Relaxed structures: Os3Ti on amorphous Al2O3

The learned potential PET-MAD made the oxide and the electrode by melting and quenching. DFT then relaxed the atoms toward forces of 0.1 eV/Å.

A periodic stack of oxide and electrode (Al58O87Os61Ti20), relaxed in r2SCAN:
226
Lattice="10.5 0 0 0 10.5 0 0 0 28.0802" pbc="T T T"
Al 2.609 6.132 0.207
O 8.913 2.332 0.275
Al 1.619 2.922 0.294
O 6.493 6.575 0.446
O 0.934 6.657 0.387
O 9.191 5.704 0.458
O 8.948 8.263 0.471
Al 8.434 10.038 0.509
Al 4.782 1.26 0.619
O 3.37 2.361 0.562
O 1.066 1.176 1.108
O 0.28 3.819 1.084
Al 5.334 5.504 1.309
Al 7.54 7.632 1.331
O 2.589 9.012 1.485
O 6.953 9.265 1.497
Al 0.153 5.535 1.68
O 3.685 6.015 1.692
O 8.607 0.476 2.041
Al 9.219 2.161 2.032
O 5.79 1.39 2.063
O 6.179 4.412 2.353
Al 6.849 0.003 2.775
Al 1.034 0.71 2.776
O 8.139 3.216 2.927
O 7.354 6.818 2.862
O 1.43 5.927 2.964
O 9.545 5.512 3.102
Al 2.302 9.113 3.124
Al 6.393 2.72 3.175
Al 7.825 5.03 3.202
O 0.036 2.02 3.324
O 0.54 9.58 3.373
O 2.631 0.386 3.538
Al 3.164 6.169 3.455
O 5.883 9.279 3.914
O 4.995 6.327 4.003
Al 6.288 7.537 4.063
O 7.066 1.116 4.189
O 2.867 7.846 4.159
Al 0.26 5.917 4.334
O 5.39 3.31 4.564
O 3.118 4.949 4.827
Al 0.174 2.75 4.913
O 7.639 4.9 5.024
Al 0.157 9.117 5.071
Al 4.868 4.948 5.204
O 0.195 7.403 5.224
Al 2.645 0.713 5.305
O 0.532 4.428 5.255
O 1.808 2.239 5.442
O 7.424 7.592 5.415
Al 5.438 9.861 5.554
O 4.383 0.803 5.695
Al 7.952 0.938 5.744
O 9.199 2.301 5.731
O 1.808 9.672 5.786
O 9.229 9.893 5.775
Al 2.819 8.174 5.926
Al 5.2 2.359 6.059
Al 2.248 3.977 6.102
Al 8.038 3.574 6.168
O 4.561 8.523 6.276
O 5.652 5.882 6.544
Al 7.432 6.142 6.52
O 6.882 10.143 6.485
O 6.876 2.298 6.558
Al 8.028 8.801 6.595
O 4.122 3.576 6.761
O 2.929 6.771 6.967
O 8.248 4.783 7.407
Al 4.742 7.093 7.54
O 7.859 7.49 7.786
Os 1.155 3.627 8.475
Ti 3.576 3.775 8.711
Ti 2.424 6.923 8.823
Os 2.035 1.369 8.999
Ti 8.845 4.328 9.192
Os 3.335 9.257 9.214
Os 10.446 7.494 9.476
Ti 0.386 9.951 9.542
Os 9.891 1.9 9.575
Os 5.829 10.013 9.582
Ti 7.449 7.684 9.727
Os 8.187 0.165 9.94
Os 5.031 6.041 9.889
Os 4.274 1.292 10.059
Os 0.763 5.237 10.234
Os 7.078 4.855 10.849
Os 4.742 3.636 11.029
Ti 1.861 2.767 11.135
Ti 4.463 8.086 11.169
Os 2.232 10.434 11.212
Os 2.94 5.526 11.258
Os 9.169 6.276 11.305
Ti 1.513 7.918 11.29
Ti 7.296 2.144 11.354
Os 9.195 8.934 11.42
Os 9.741 3.532 11.605
Os 6.561 9.659 11.918
Os 10.303 0.955 11.967
Os 4.413 1.525 12.541
Os 7.01 7.308 12.471
Os 5.275 5.556 12.839
Os 0.616 5.519 13.013
Os 3.796 9.544 13.202
Os 3.123 3.817 13.287
Ti 8.188 4.745 13.261
Os 0.889 9.242 13.331
Os 2.1 1.214 13.416
Ti 2.818 6.727 13.618
Os 8.415 2.12 13.734
Os 9.312 7.45 13.694
Os 8.876 10.13 13.696
Os 0.449 3.125 13.824
Os 5.92 3.165 13.804
Os 6.233 0.524 13.921
Os 4.895 7.643 14.59
Os 6.937 6.107 14.966
Os 7.25 8.716 14.997
Ti 0.355 0.687 15.233
Os 4.554 4.853 15.248
Os 0.961 7.227 15.175
Ti 3.444 1.935 15.441
Os 9.623 5.422 15.411
Ti 2.691 9.261 15.413
Ti 1.746 4.613 15.66
Os 7.644 3.702 15.79
Os 9.742 9.021 15.941
Ti 7.831 0.81 16.055
Os 9.963 2.828 16.125
Os 5.123 10.216 16.068
Os 5.591 2.522 16.543
Os 3.321 6.716 16.635
Os 5.825 7.663 16.982
Os 8.262 6.448 17.222
Os 6.035 5.176 17.427
Os 1.275 8.016 17.527
Os 1.667 10.428 17.452
Os 3.477 3.982 17.577
Os 7.865 9.071 17.689
Os 1.33 2.572 17.786
Os 3.672 1.357 17.892
Os 10.362 4.945 17.889
Ti 3.865 8.922 18.02
Ti 9.894 0.573 18.059
Os 7.808 2.239 18.228
Os 6.064 0.495 18.287
Os 1.939 5.734 18.559
Ti 9.68 7.895 18.873
Os 7.986 4.684 18.972
Ti 5.405 3.187 19.24
Os 9.93 2.93 19.322
Os 8.099 10.474 19.642
Al 6.486 5.807 20.506
O 2.105 6.27 20.505
O 4.945 4.973 20.774
O 9.749 7.565 20.815
O 5.52 2.186 20.958
O 7.867 4.802 21.088
O 6.744 7.422 21.244
Al 3.524 5.732 21.425
Al 6.487 0.612 21.481
Al 0.675 6.74 21.475
O 7.93 9.826 21.613
Al 9.363 3.979 21.683
Al 8.381 8.11 21.819
O 0.091 5.216 22.216
O 4.033 7.225 22.289
Al 5.517 8.145 22.35
O 5.235 9.939 22.384
Al 5.716 2.973 22.514
O 6.978 1.665 22.89
O 2.725 5.125 22.876
O 1.271 7.651 22.853
O 9.199 3.334 23.305
O 4.407 2.089 23.422
O 5.971 4.408 23.38
O 8.937 7.634 23.465
Al 1.132 4.794 23.599
Al 4.423 0.285 23.701
Al 2.783 6.862 23.735
O 6.316 7.532 23.779
Al 8.202 2.179 24.061
O 2.712 0.566 24.284
O 1.36 3.15 24.258
Al 5.825 5.849 24.254
Al 0.051 7.52 24.342
Al 2.906 2.371 24.378
O 1.238 6.169 24.732
O 3.184 8.444 24.732
O 4.201 6.154 24.882
O 0.344 9.294 24.86
O 9.528 1.298 24.984
Al 7.796 7.631 24.95
Al 2.024 9.688 25.145
O 5.308 0.352 25.23
O 7.827 9.402 25.392
O 7.141 2.397 25.475
Al 0.119 2.671 25.488
Al 5.43 2.081 25.591
O 7.033 6.03 25.568
Al 9.416 10.119 25.606
O 3.884 2.957 25.714
O 9.481 7.317 25.917
Al 4.262 7.564 25.892
O 9.964 4.022 26.25
O 5.736 8.256 26.354
Al 6.271 9.873 26.42
O 1.17 2.002 26.799
O 2.103 9.893 26.913
Al 6.66 5.461 27.16
Al 7.41 2.261 27.33
O 9.837 10.279 27.334
O 5.544 2.281 27.418
Al 3.977 3.553 27.397
O 3.355 7.469 27.39
O 7.298 0.414 27.46
O 7.524 4.04 27.505
Al 0.895 0.459 27.62
Al 9.885 7.065 27.615
O 2.449 4.451 27.714
O 5.017 4.918 27.678
Al 9.3 4.054 27.836
O 4.662 10.212 27.923
Al 3.298 9.139 28.047

A periodic stack of oxide and electrode (Al58O87Os61Ti20), relaxed in r2SCAN:
226
Lattice="10.5 0 0 0 10.5 0 0 0 27.3824" pbc="T T T"
O 5.127 0.874 0.035
O 10.072 0.873 0.062
O 7.432 2.603 0.225
O 2.548 1.722 0.284
O 6.952 7.588 0.425
O 2.352 9.803 0.535
Al 8.416 1.229 0.782
Al 2.296 7.843 0.835
Al 0.481 9.927 0.866
Al 7.062 4.301 1.048
O 5.324 3.587 1.105
O 4.159 7.956 1.147
O 0.433 3.11 1.241
Al 1.587 4.639 1.325
Al 2.616 0.778 1.735
O 0.706 8.301 1.684
O 2.338 6.301 1.762
O 0.01 5.372 1.952
O 6.565 5.678 2.199
Al 7.319 7.26 2.187
Al 9.805 3.826 2.345
O 1.005 0.46 2.421
O 8.732 0.919 2.433
Al 4.317 3.289 2.505
O 8.083 3.883 2.456
O 2.783 4.088 2.568
Al 0.187 6.941 2.697
O 3.829 1.559 2.88
Al 4.522 8.129 2.871
O 8.919 7.313 3.022
O 6.273 8.474 3.024
Al 10.149 1.174 3.367
Al 2.757 5.618 3.538
Al 6.966 4.62 3.747
O 10.227 2.922 3.796
O 3.809 9.512 3.774
O 5.247 3.879 3.928
O 4.211 6.666 3.871
O 1.325 6.528 4.063
Al 4.369 0.657 4.308
O 6.167 0.564 4.584
Al 6.562 9.322 4.602
O 7.003 6.223 4.68
Al 8.684 6.976 4.873
O 9.921 0.525 4.996
O 7.674 3.368 4.98
O 9.466 5.401 4.97
O 2.741 4.344 5.136
Al 9.438 3.731 5.179
O 8.071 8.803 5.2
Al 5.413 6.704 5.267
Al 6.84 1.952 5.627
Al 4.399 3.909 5.608
O 10.188 7.806 5.619
O 5.31 8.45 5.566
Al 3.632 9.114 5.705
Al 1.196 6.925 5.789
Al 9.623 9.432 5.763
O 3.662 0.389 5.951
O 5.205 2.429 6.164
O 2.44 8.046 6.155
O 4.958 5.4 6.315
O 0.081 2.986 6.416
Al 1.696 3.934 6.578
Al 9.834 1.365 6.705
O 8.053 1.535 6.853
O 1.216 5.602 7.005
O 10.243 10.221 7.217
O 2.982 3.001 7.442
Al 4.261 1.457 7.481
Os 5.661 5.968 8.14
Os 7.193 7.902 8.385
Ti 7.251 1.532 8.763
Os 5.898 10.007 8.812
Ti 1.041 6.284 8.931
Ti 8.12 5.526 9.002
Ti 10.46 9.687 9.041
Ti 3.403 3.457 9.446
Os 5.993 3.866 9.355
Os 3.932 6.82 9.572
Os 9.369 7.635 10
Os 3.916 9.398 10.158
Os 4.68 1.482 10.276
Os 8.433 3.22 10.345
Os 7.935 9.755 10.307
Os 1.664 8.153 10.439
Os 9.677 1.138 10.472
Os 10.167 5.014 10.507
Os 1.873 0.512 10.562
Ti 6.318 7.504 10.607
Os 1.049 3.006 10.678
Os 2.325 5.622 11.275
Os 5.095 5.329 11.379
Os 6.419 3.264 11.819
Os 7.923 5.775 11.754
Ti 0.067 9.627 11.956
Os 3.832 7.637 12.106
Os 5.852 9.541 12.114
Ti 3.111 2.702 12.232
Os 0.069 6.902 12.19
Os 7.921 0.749 12.447
Os 3.374 10.464 12.485
Os 8.304 8.368 12.612
Os 0.412 1.609 12.845
Os 5.475 1.367 12.997
Os 8.786 3.53 12.973
Ti 0.785 4.357 13.049
Os 3.771 4.89 13.49
Ti 6.218 7.299 13.701
Os 2.094 6.83 13.783
Os 6.531 4.826 13.943
Os 8.962 5.931 14.163
Os 0.007 8.251 14.279
Os 3.937 8.685 14.437
Os 1.467 10.331 14.386
Os 9.104 10.447 14.375
Os 2.046 2.772 14.846
Os 4.735 3.058 14.763
Os 3.797 0.726 14.944
Ti 7.648 2.413 14.903
Ti 6.373 10.176 14.857
Os 10.134 4.136 15.443
Os 8.255 8.295 15.478
Os 10.349 1.604 15.663
Os 2.013 5.165 15.696
Ti 4.536 5.918 15.833
Ti 2.296 8.147 16.295
Os 10.39 6.716 16.375
Os 5.827 7.985 16.361
Ti 7.889 5.704 16.456
Os 6.115 3.858 16.7
Os 0.004 9.373 16.827
Os 8.269 0.19 16.921
Os 1.957 0.677 16.92
Os 6.126 1.284 16.945
Ti 3.714 2.502 17.042
Os 4.414 9.946 17.04
Os 8.622 2.965 17.336
Os 1.164 3.245 17.461
Os 3.771 4.883 17.95
Os 8.005 8.311 17.953
Os 1.395 5.795 18.143
Os 5.979 6.252 18.217
Ti 10.261 1.144 18.334
Os 3.472 7.412 18.256
Os 9.492 6.524 18.802
Os 7.694 4.565 18.977
Ti 1.104 8.504 18.962
Ti 5.806 8.78 19.04
Al 3.301 0.26 19.143
Ti 5.516 3.391 19.235
Os 10.185 4.209 19.223
O 2.066 9.883 20.132
O 4.372 1.51 20.271
O 7.585 8.656 20.27
O 9.879 0.958 20.38
O 7.39 0.958 20.47
Al 8.559 2.403 20.698
Al 8.595 10.067 20.737
O 5.133 9.592 20.843
Al 7.615 6.907 20.973
Al 5.771 0.711 21.111
O 9.995 3.622 21.125
O 4.93 3.853 21.068
Al 0.927 0.22 21.176
O 1.893 1.825 21.166
O 10.277 9.134 21.164
Al 3.543 2.674 21.415
O 5.693 6.94 21.496
Al 1.045 3.234 21.752
O 2.476 4.226 21.901
Al 5.678 5.206 21.875
O 7.433 5.156 21.926
Al 4.858 8.385 22.055
O 8.347 2.458 22.575
O 8.439 10.091 22.598
O 8.272 7.499 22.667
Al 9.594 8.674 22.746
O 6.012 1.202 22.762
O 1.073 0.032 23.01
Al 8.394 4.19 23.04
O 3.361 8.598 23.009
O 3.869 2.607 23.235
O 0.727 2.769 23.436
Al 3.388 4.29 23.414
Al 7.771 0.99 23.54
O 4.934 5.142 23.532
O 5.732 8.812 23.555
Al 1.835 9.092 23.706
O 9.765 4.939 23.894
Al 7.187 7.953 24.01
O 0.355 8.142 23.997
Al 0.442 1.218 24.192
Al 5.154 1.805 24.251
Al 0.65 4.128 24.533
O 7.512 4.181 24.606
O 2.256 4.943 24.609
Al 4.288 9.279 24.602
O 9.332 0.722 24.694
O 4.143 0.543 24.985
O 6.694 0.946 25.041
Al 5.917 4.961 25.093
O 6.743 6.621 25.094
O 8.189 8.644 25.32
O 2.551 9.318 25.285
O 1.437 1.376 25.597
O 5.243 3.251 25.56
Al 8.901 4.683 25.686
Al 0.337 7.624 25.781
O 10.299 3.55 25.98
O 9.575 6.424 26.067
O 5.243 8.895 26.11
Al 9.085 10.101 26.072
Al 2.829 5.562 26.228
Al 2.814 0.427 26.289
O 4.563 5.995 26.338
Al 7.922 7.019 26.407
Al 6.18 10.415 26.423
O 1.871 7.058 26.577
O 10.403 9.062 26.691
Al 0.925 2.45 27.05
O 7.696 5.166 27.008
Al 5.671 2.483 27.13
O 2.116 4.268 27.1
Al 5.233 7.477 27.165
O 7.751 10.354 27.245

A periodic stack of oxide and electrode (Al58O87Os61Ti20), relaxed in r2SCAN:
226
Lattice="10.5 0 0 0 10.5 0 0 0 27.8549" pbc="T T T"
O 8.594 8.336 0.082
O 0.304 10.42 0.064
O 6.284 0.02 0.413
O 8.472 1.779 0.487
O 5.99 7.377 0.497
Al 6.921 5.904 0.783
Al 6.898 8.862 0.777
Al 9.763 7.178 0.903
Al 9.965 1.036 1
Al 4.061 6.169 1.222
Al 2.569 1.393 1.472
Al 2.275 8.617 1.499
O 5.538 5.079 1.573
Al 7.368 0.875 1.816
O 8.373 6.382 1.773
O 0.807 7.54 1.814
O 0.839 1.721 1.97
O 3.474 2.668 2.113
O 2.697 5.352 2.082
O 3.688 7.701 2.227
O 2.623 10.238 2.214
O 6.486 2.212 2.448
O 7.1 9.522 2.45
O 9.115 0.585 2.53
Al 5.929 3.783 2.852
Al 3.031 3.929 3.132
Al 1.399 6.14 3.065
O 10.263 5.425 3.385
Al 10.459 1.154 3.499
Al 8.552 5.916 3.489
O 7.325 4.584 3.748
O 4.578 4.298 3.947
Al 2.601 0.045 3.978
Al 3.931 7.734 4.089
Al 7.139 8.87 4.074
O 1.841 4.535 4.249
O 8.408 7.58 4.213
O 2.045 7.28 4.296
O 5.769 7.77 4.379
O 0.853 10.325 4.351
O 10.067 2.525 4.462
O 2.874 1.633 4.556
Al 0.188 4.18 4.679
O 3.714 9.422 4.725
O 7.21 10.115 5.436
O 5.63 2.334 5.47
Al 7.508 4.262 5.531
O 8.929 5.385 5.528
Al 4.454 4.879 5.598
O 4.047 6.603 5.636
Al 3.951 2.055 5.826
Al 8.89 7.145 5.884
Al 6.906 1.318 6.011
Al 1.667 7.314 6.044
Al 0.5 9.714 6.038
O 8.099 2.667 6.138
Al 5.756 7.162 6.14
O 10.419 7.981 6.092
O 6.128 5.231 6.204
Al 9.849 2.249 6.392
O 0.442 3.651 6.39
O 3.462 3.698 6.471
O 10.091 0.549 6.597
O 2.075 8.985 6.644
Al 3.749 9.59 6.555
O 7.448 7.696 6.729
O 3.896 0.763 7.035
O 5.195 8.69 6.979
O 1.736 5.946 7.123
Al 1.877 4.085 7.304
Al 6.859 9.365 7.276
O 6.47 0.662 7.634
Os 6.483 4.824 8.624
Ti 4.891 1.334 8.848
Os 3.981 3.776 9.031
Ti 1.729 6.067 9.103
Os 9.891 1.322 9.214
Os 2.057 1.716 9.277
Os 7.576 0.348 9.431
Os 0.5 3.743 9.445
Os 8.433 3.56 9.481
Os 4.702 6.326 9.649
Ti 9.187 8.895 9.69
Os 9.534 5.898 9.947
Os 1.082 9.915 10.034
Os 3.042 8.058 10.303
Os 3.621 10.425 10.467
Os 5.794 8.872 10.594
Os 6.931 6.327 10.718
Ti 5.879 3.822 10.876
Os 3.075 4.997 11.127
Os 3.555 2.479 11.292
Os 1 7.138 11.345
Os 5.852 1.078 11.417
Ti 0.629 1.719 11.407
Os 8.184 1.967 11.4
Os 8.956 7.553 11.735
Os 8.521 4.457 11.846
Os 0.571 4.589 11.833
Os 8.011 9.947 11.939
Os 0.121 9.572 12.199
Os 4.439 6.996 12.251
Os 4.713 9.648 12.771
Os 2.405 0.56 12.905
Os 6.69 8.012 13.015
Os 2.438 8.51 13.097
Os 6.705 5.473 13.239
Os 2.083 3.115 13.441
Ti 4.398 4.551 13.356
Os 2.157 5.908 13.466
Os 4.565 1.749 13.723
Ti 7.104 2.7 13.668
Os 10.013 3.158 13.692
Ti 9.977 6.224 13.694
Os 9.23 0.767 13.774
Os 8.88 8.642 14.27
Os 0.801 9.895 14.663
Ti 6.6 10.246 14.662
Os 4.537 7.902 14.826
Os 8.557 4.688 15.107
Ti 3.442 10.261 15.293
Os 7.109 6.99 15.365
Os 1.411 7.465 15.389
Os 0.946 4.611 15.508
Os 3.486 3.187 15.564
Ti 0.819 1.855 15.68
Ti 5.949 4.522 15.701
Os 8.367 2.038 15.976
Os 3.322 5.691 15.963
Os 5.715 1.736 16.156
Os 9.354 10.15 16.325
Ti 9.556 6.929 16.378
Os 5.275 9.648 17.039
Os 5.299 6.827 17.1
Os 1.405 10.246 17.167
Os 3.325 1.494 17.356
Os 9.824 3.952 17.43
Ti 3.035 8.213 17.467
Os 7.517 5.338 17.621
Ti 1.983 3.836 17.84
Os 1.245 6.289 17.803
Os 4.908 3.947 17.872
Ti 7.43 8.16 17.912
Os 7.315 2.822 18.038
Os 9.84 8.655 18.244
Ti 9.674 1.316 18.321
Ti 5.454 1.007 18.845
Os 1.375 1.748 18.984
Os 3.389 6.037 18.958
Ti 9.546 5.984 19.015
Os 3.275 10.13 19.075
Os 5.132 8.26 19.286
Ti 5.925 5.67 19.496
Al 8.48 9.625 20.304
O 9.492 0.688 20.44
Al 8.083 2.026 20.524
O 10.36 8.842 20.709
O 7.118 0.335 20.819
O 9.366 5.972 20.961
O 3.006 6.397 21.021
O 2.501 9.944 21.063
O 4.746 1.251 21.15
O 1.247 1.736 21.229
O 6.882 3.237 21.258
O 6.676 5.746 21.276
Al 3.242 8.23 21.318
Al 0.628 10.367 21.261
O 9.245 3.221 21.434
O 5.084 8.699 21.501
Al 2.992 1.462 21.575
O 3.497 3.4 21.565
Al 8.107 4.656 21.596
Al 6.473 7.481 21.62
Al 5.237 2.924 21.693
Al 9.636 7.583 21.669
O 8.024 8.379 21.666
Al 5.712 10.366 21.772
Al 0.308 2.983 22.139
Al 2.778 4.969 22.075
O 1.028 4.624 22.457
O 0.647 10.071 23.037
O 2.911 7.991 23.076
O 0.079 7.284 23.151
O 2.994 1.186 23.344
O 8.497 5.281 23.283
O 5.369 2.742 23.434
O 6.053 7.168 23.383
Al 10.311 5.572 23.477
O 5.546 10.434 23.497
O 3.789 5.322 23.571
O 0.35 2.358 23.774
Al 4.251 7.07 23.868
Al 1.231 8.437 24.111
Al 1.427 0.766 24.173
Al 4.539 1.357 24.298
Al 7.191 6.068 24.333
Al 4.801 4.063 24.5
Al 5.709 9.468 25.029
O 0.13 5.029 25.112
O 6.057 5.042 25.071
O 2.005 9.777 25.112
O 3.863 2.825 25.337
O 4.545 8.069 25.346
Al 0.308 3.132 25.441
O 1.964 7.042 25.402
O 8.368 6.599 25.574
O 7.277 9.133 25.569
O 10.326 8.729 25.657
O 4.887 0.356 25.776
O 1.285 1.607 25.832
Al 8.677 8.318 26.099
O 9.205 3.358 26.198
Al 9.173 5.207 26.43
Al 2.665 2.484 26.534
Al 1.479 5.698 26.535
Al 3.219 7.739 26.465
Al 1.045 9.658 26.601
O 1.661 3.924 26.651
O 6.177 2.522 26.987
Al 5.248 1.129 27.324
Al 7.782 3.002 27.268
O 10.413 6.081 27.47
O 3.223 6.271 27.469
O 7.807 4.797 27.598
O 2.389 8.828 27.588
O 3.411 1.418 27.733

A periodic stack of oxide and electrode (Al58O87Os61Ti20), relaxed in r2SCAN:
226
Lattice="10.5 0 0 0 10.5 0 0 0 27.4943" pbc="T T T"
O 5.828 6.415 0.173
Al 7.627 6.91 0.202
O 8.065 0.399 0.309
Al 4.875 4.959 0.56
O 4.985 3.078 0.661
O 6.637 8.742 0.859
O 3.116 5.379 0.954
O 3.543 8.326 0.972
O 4.441 0.445 1.115
Al 1.919 7.401 1.147
Al 2.789 10.005 1.087
Al 0.752 1.98 1.185
Al 6.681 3.102 1.242
Al 5.189 7.761 1.201
O 0.52 6.105 1.3
O 1.647 3.436 1.579
O 1.212 9.039 1.632
O 8.358 7.132 1.81
O 2.089 1.005 1.859
Al 8.359 0.749 1.982
O 6.314 4.625 2.013
O 6.873 1.699 2.308
O 9.836 1.742 2.27
Al 1.933 5.08 2.442
Al 5.374 0.742 2.563
Al 7.337 8.475 2.622
O 8.742 9.666 2.563
Al 9.698 6.171 2.716
O 5.789 7.173 2.796
Al 2.74 2.415 2.936
O 2.411 6.886 2.941
Al 10.443 9.169 2.915
O 5.959 9.724 3.132
O 3.258 4.119 3.332
Al 6.568 5.68 3.431
O 4.274 1.596 3.637
O 0.458 5.019 3.579
O 10.111 7.635 3.645
Al 10.36 1.479 3.96
O 8.274 5.811 3.991
O 1.44 2.231 4.147
O 0.24 10.285 4.239
Al 2.764 7.363 4.593
O 7.377 8.227 4.591
O 8.709 1.209 4.703
Al 5.824 9.085 4.771
Al 3.897 4.523 4.921
O 5.665 4.995 4.902
Al 8.927 7.342 4.997
O 4.149 8.498 5.162
Al 0.849 5.135 5.303
O 2.641 5.748 5.37
Al 4.619 1.603 5.467
O 5.878 0.171 5.599
Al 7.321 1.239 5.84
O 3.555 3.054 5.829
O 1.751 8.305 5.757
Al 9.694 10.455 5.843
Al 1.937 2.159 5.88
O 6.174 2.566 5.876
O 10.21 6.315 5.937
O 3.103 0.672 6.007
O 9.537 8.729 6.144
O 0.914 3.691 6.304
Al 3.019 9.453 6.292
O 0.333 1.303 6.365
Al 6.685 4.218 6.369
O 8.477 3.615 6.692
Al 0.352 7.72 6.83
O 8.401 0.597 7.077
Al 10.092 2.833 7.155
O 2.825 9.181 8.034
Os 6.259 5.643 8.586
Os 8.349 4.278 8.681
Ti 3.056 7.339 8.807
Ti 8.583 0.907 8.96
Os 0.449 7.031 9.255
Ti 1.107 9.531 9.29
Os 4.273 1.579 9.419
Os 8.303 6.832 9.579
Os 5.804 7.909 9.576
Os 6.122 10.372 9.55
Os 0.047 2.663 9.701
Os 5.806 3.466 9.757
Ti 1.815 4.851 10.056
Os 9.08 9.355 10.175
Os 3.642 9.517 10.155
Os 4.319 5.584 10.259
Os 1.996 1.393 10.496
Os 9.753 4.965 10.737
Os 8.089 2.959 10.768
Os 2.234 7.4 11.197
Os 3.675 3.161 11.409
Ti 6.958 5.429 11.381
Os 7.399 0.513 11.539
Ti 4.795 0.739 11.727
Os 10.123 7.452 11.684
Os 7.213 8.122 11.741
Os 0.941 9.756 11.796
Ti 9.977 1.401 11.896
Os 4.763 7.614 11.857
Os 1.203 3.41 12.129
Os 6.143 2.924 12.505
Os 3.209 9.374 12.813
Os 4.69 5.243 12.855
Os 9.047 9.486 12.89
Os 9.038 3.838 12.989
Os 0.864 5.698 13.065
Os 2.14 1.225 13.287
Ti 8.632 6.491 13.47
Os 6.401 9.816 13.722
Os 2.99 6.97 13.876
Ti 7.828 1.61 14.012
Os 3.451 3.356 14.005
Os 6.089 7.252 13.995
Os 6.831 4.761 14.165
Os 0.646 8.216 14.168
Os 0.087 0.284 14.43
Os 4.518 1.004 14.485
Os 0.415 3.199 14.608
Ti 8.236 8.821 15.332
Os 2.676 9.66 15.255
Os 2.065 4.919 15.523
Os 4.558 5.612 15.618
Ti 10.236 6.194 15.612
Os 8.686 3.847 15.67
Ti 5.671 3.067 15.832
Os 5.033 8.471 15.84
Ti 2.075 1.658 15.978
Os 6.851 0.357 16.171
Os 9.519 1.485 16.273
Ti 7.18 6.171 16.446
Os 2.644 7.35 16.458
Ti 0.459 9.126 16.668
Ti 4.497 0.494 16.988
Os 0.462 3.463 17.304
Os 7.374 2.711 17.715
Ti 3.066 4.685 17.789
Os 0.603 6.18 17.802
Os 8.976 7.658 17.794
Os 8.749 10.142 17.834
Os 6.507 8.76 17.898
Os 8.697 4.95 17.978
Os 4.7 7.047 18.012
Os 2.406 9.917 18.116
Os 5.879 4.886 18.16
Os 0.332 1.028 18.353
Os 2.568 2.193 18.426
Os 4.972 2.529 18.411
Os 6.591 0.515 18.963
Ti 2.211 7.621 19.041
Ti 7.13 6.818 19.648
Ti 4.404 9.61 19.563
O 8.765 5.391 20.08
Al 10.116 6.737 20.319
O 0.1 0.343 20.353
Al 3.531 1.818 20.713
Al 1.535 9.848 20.7
O 7.693 1.193 20.788
O 1.256 7.96 20.79
O 8.802 7.715 21.074
O 3.433 0.022 21.168
Al 9.417 1.252 21.238
O 10.11 2.942 21.348
Al 8.882 4.213 21.333
O 0.73 5.624 21.418
O 6.142 7.248 21.388
O 4.914 2.563 21.565
O 2.564 3.029 21.7
Al 6.582 2.166 21.758
Al 1.076 3.891 21.893
O 7.413 3.646 22.002
Al 2.014 6.88 22.143
O 3.527 8.018 22.199
O 3.278 5.587 22.269
Al 7.575 7.868 22.291
Al 4.062 3.945 22.427
Al 4.772 6.697 22.582
O 1.46 10.035 22.553
O 9.049 5.173 22.781
O 9.353 0.603 22.94
O 5.539 5.034 22.852
Al 3.19 9.615 22.944
Al 7.308 5.033 23.317
O 6.553 1.478 23.405
O 7.141 9.18 23.386
O 0.88 4.233 23.625
Al 10.39 5.747 23.734
O 7.5 6.795 23.672
O 1.031 7.138 23.704
Al 0.415 0.268 23.754
O 4.054 0.348 23.844
Al 7.77 0.252 23.793
O 4.312 3.357 24.118
Al 5.005 1.753 24.282
O 5.076 6.801 24.449
O 1.066 1.706 24.628
O 3.032 8.807 24.649
Al 6.558 7.85 24.834
Al 5.084 4.945 24.854
O 6.894 4.553 25.041
Al 0.454 3.351 25.085
Al 1.474 8.199 25.182
O 0.611 9.799 25.218
O 9.721 5.563 25.309
O 9.271 2.934 25.43
O 8.077 0.305 25.483
Al 4.147 9.962 25.496
O 5.709 9.186 25.79
O 5.041 1.173 25.939
Al 1.426 0.808 26.146
Al 8.342 4.342 26.102
O 7.796 7.943 26.223
O 4.162 4.701 26.358
O 1.029 4.369 26.485
Al 8.738 1.583 26.594
O 1.231 7.287 26.705
Al 7.232 9.621 26.788
O 2.785 10.324 26.768
O 2.618 2.322 26.864
Al 0.034 5.879 26.943
O 0.065 1.38 27.175
Al 2.6 4.096 27.192
Al 4.202 1.696 27.347
O 7.79 3.007 27.375
O 8.726 5.504 27.426
